Relaxed structures from a DFT study of interstitial Ar at the extrinsic stacking fault on (111) in Si (Fd-3m)

They can include metastable forms, forms that only their symmetry keeps from distorting, and reference structures, such as a clean host or a free molecule. Many lattices were held, and may come from another functional. Learned potentials proposed many of the starting structures, and made any amorphous part.

A periodic cell with the fault and a point defect at one site (1 Ar and 240 Si atoms), relaxed in r2SCAN:
241
Lattice="11.54 -6.6626 0 0 13.3252 0 0 0 31.4439" pbc="T T T"
Ar 3.846 2.22 0.778
Si 9.599 -3.324 2.344
Si 0.007 0.003 2.341
Si 7.683 0.004 2.341
Si 11.523 0.008 2.344
Si 9.632 3.339 2.344
Si 3.845 6.652 2.341
Si 7.708 6.672 2.344
Si 1.921 9.974 2.344
Si 5.769 9.975 2.344
Si 3.845 -0.082 2.402
Si 1.851 3.371 2.402
Si 5.84 3.371 2.403
Si 7.692 -4.442 3.133
Si 9.605 -1.106 3.131
Si 9.625 5.557 3.131
Si -0.001 8.882 3.132
Si 3.845 8.871 3.131
Si 11.503 -4.441 3.154
Si 5.785 -1.143 3.155
Si 7.728 2.222 3.154
Si 1.903 5.581 3.155
Si 5.789 5.582 3.154
Si 1.906 12.182 3.154
Si 3.846 2.221 3.321
Si 7.692 -4.441 5.492
Si 11.527 -4.446 5.507
Si 5.775 -1.118 5.507
Si 9.614 -1.111 5.49
Si 7.702 2.218 5.507
Si 1.919 5.561 5.507
Si 5.771 5.562 5.507
Si 9.617 5.552 5.49
Si -0.001 8.882 5.492
Si 3.845 8.882 5.49
Si 1.913 12.206 5.507
Si 3.845 2.22 5.631
Si 7.698 -2.224 6.287
Si 11.536 -2.221 6.28
Si 1.9 1.097 6.31
Si 5.79 1.098 6.31
Si 9.622 1.106 6.287
Si 7.695 4.443 6.28
Si 11.532 4.437 6.287
Si 3.846 4.466 6.311
Si 1.923 7.779 6.287
Si 5.769 7.78 6.287
Si 9.608 7.768 6.287
Si 3.845 11.101 6.28
Si 7.694 -2.224 8.64
Si 11.535 -2.221 8.634
Si 9.618 1.107 8.64
Si 7.691 4.442 8.634
Si 11.532 4.438 8.64
Si 1.92 7.777 8.64
Si 5.766 7.778 8.64
Si 9.609 7.77 8.64
Si 3.843 11.102 8.634
Si 1.907 1.102 8.656
Si 5.779 1.102 8.656
Si 3.843 4.455 8.656
Si 5.768 -3.329 9.421
Si 9.615 -3.334 9.421
Si 3.843 -0.003 9.419
Si 7.7 -0.006 9.43
Si 1.918 3.331 9.419
Si 5.769 3.332 9.419
Si 9.611 3.328 9.421
Si 0 6.661 9.421
Si 3.844 6.673 9.43
Si 7.687 6.661 9.421
Si 11.526 6.656 9.431
Si 1.919 9.996 9.421
Si 9.613 -3.334 11.772
Si 3.842 -0.003 11.77
Si 7.693 -0.004 11.777
Si 11.536 -0.001 11.771
Si 1.917 3.331 11.77
Si 5.766 3.331 11.769
Si 9.61 3.329 11.771
Si 3.841 6.667 11.777
Si 7.687 6.661 11.771
Si 11.53 6.659 11.778
Si 1.918 9.995 11.771
Si 5.766 9.994 11.771
Si 11.535 -4.444 12.557
Si 5.766 -1.112 12.556
Si 9.616 -1.114 12.56
Si 3.841 2.22 12.552
Si 7.688 2.219 12.556
Si 11.535 2.22 12.555
Si 9.608 5.549 12.56
Si 1.919 5.552 12.556
Si 5.764 5.551 12.556
Si 3.842 8.887 12.559
Si 7.689 8.882 12.555
Si 1.918 12.214 12.557
Si 11.534 -4.444 14.927
Si 5.764 -1.112 14.926
Si 9.613 -1.113 14.929
Si 3.841 2.219 14.924
Si 7.688 2.219 14.926
Si 11.534 2.219 14.926
Si 9.61 5.55 14.929
Si 1.918 5.55 14.926
Si 5.764 5.551 14.926
Si 3.841 8.884 14.929
Si 7.688 8.882 14.926
Si 1.917 12.213 14.927
Si 9.611 -3.334 15.712
Si 3.841 -0.002 15.71
Si 7.688 -0.002 15.71
Si 11.535 -0.002 15.711
Si 1.918 3.329 15.71
Si 5.764 3.329 15.709
Si 9.611 3.329 15.711
Si 3.841 6.661 15.71
Si 7.687 6.661 15.711
Si 11.534 6.661 15.711
Si 1.917 9.992 15.712
Si 5.765 9.993 15.712
Si 9.611 -3.333 18.059
Si 3.841 -0.002 18.057
Si 7.687 -0.001 18.058
Si 11.535 -0.003 18.059
Si 1.918 3.329 18.057
Si 5.765 3.329 18.057
Si 9.611 3.329 18.059
Si 3.842 6.66 18.058
Si 7.688 6.66 18.059
Si 11.535 6.661 18.059
Si 1.918 9.992 18.059
Si 5.764 9.992 18.059
Si 7.687 -2.222 18.841
Si 11.535 -2.224 18.844
Si 1.919 1.109 18.842
Si 5.763 1.109 18.841
Si 9.611 1.108 18.841
Si 3.841 4.438 18.841
Si 7.687 4.439 18.843
Si 11.535 4.44 18.842
Si 1.918 7.77 18.841
Si 5.764 7.771 18.841
Si 9.611 7.771 18.842
Si 3.841 11.103 18.843
Si 7.687 -2.223 21.211
Si 11.535 -2.223 21.215
Si 1.921 1.109 21.212
Si 5.763 1.109 21.211
Si 9.61 1.109 21.211
Si 3.842 4.437 21.211
Si 7.688 4.439 21.214
Si 11.537 4.44 21.212
Si 1.918 7.769 21.211
Si 5.765 7.768 21.211
Si 9.614 7.772 21.212
Si 3.842 11.102 21.215
Si 9.61 -3.332 21.996
Si 3.842 -0.002 22.001
Si 7.686 0 21.993
Si 11.533 -0.001 21.996
Si 1.919 3.329 22.001
Si 5.765 3.329 22.001
Si 9.614 3.33 21.996
Si 3.842 6.657 21.993
Si 7.691 6.661 21.996
Si 11.539 6.662 21.995
Si 1.919 9.989 21.996
Si 5.766 9.989 21.996
Si 9.608 -3.332 24.345
Si 0.002 0.001 24.343
Si 7.683 0 24.342
Si 11.531 0 24.345
Si 9.617 3.332 24.345
Si 3.842 6.653 24.342
Si 7.694 6.662 24.345
Si 1.919 9.986 24.345
Si 5.766 9.986 24.345
Si 3.843 -0.002 24.353
Si 1.92 3.328 24.353
Si 5.766 3.328 24.352
Si 11.531 -4.44 25.125
Si 5.765 -1.12 25.125
Si 9.603 -1.108 25.12
Si 3.843 2.219 25.144
Si 7.695 2.222 25.125
Si 11.536 2.218 25.133
Si 1.913 5.553 25.125
Si 5.772 5.553 25.125
Si 9.622 5.555 25.121
Si 3.842 8.87 25.12
Si 7.689 8.881 25.133
Si 1.921 12.206 25.125
Si 11.526 -4.439 27.476
Si 5.768 -1.125 27.476
Si 9.598 -1.105 27.47
Si 3.844 2.219 27.501
Si 7.702 2.224 27.476
Si 11.537 2.218 27.488
Si 1.91 5.556 27.476
Si 5.778 5.557 27.476
Si 9.629 5.558 27.47
Si 3.843 8.863 27.47
Si 7.69 8.881 27.488
Si 1.919 12.2 27.476
Si 11.516 -2.211 28.243
Si 1.903 1.098 28.244
Si 5.786 1.098 28.244
Si 3.845 4.461 28.244
Si 7.712 4.451 28.244
Si 3.844 11.078 28.244
Si 7.689 -2.225 28.274
Si 9.615 1.11 28.274
Si 11.539 4.437 28.274
Si 1.918 7.77 28.274
Si 5.769 7.771 28.274
Si 9.613 7.773 28.274
Si 9.614 -5.539 30.633
Si 7.679 -2.232 30.633
Si 11.428 -2.159 30.588
Si 1.855 1.071 30.581
Si 5.835 1.071 30.581
Si 9.616 1.124 30.633
Si 3.845 4.517 30.581
Si 7.802 4.504 30.589
Si 1.907 7.765 30.633
Si 5.782 7.765 30.633
Si 3.845 10.975 30.589
Si 0.01 11.094 30.633
Si 9.587 -3.332 31.428
Si 3.845 -0.176 31.363
Si 7.721 -0.019 31.421
Si 11.522 0.022 31.428
Si 9.644 3.331 31.428
Si 1.771 3.418 31.362
Si 5.92 3.417 31.364
Si 11.509 6.644 31.421
Si 3.845 6.695 31.421
Si 7.707 6.685 31.428
Si 1.909 9.967 31.428
Si 5.781 9.967 31.428
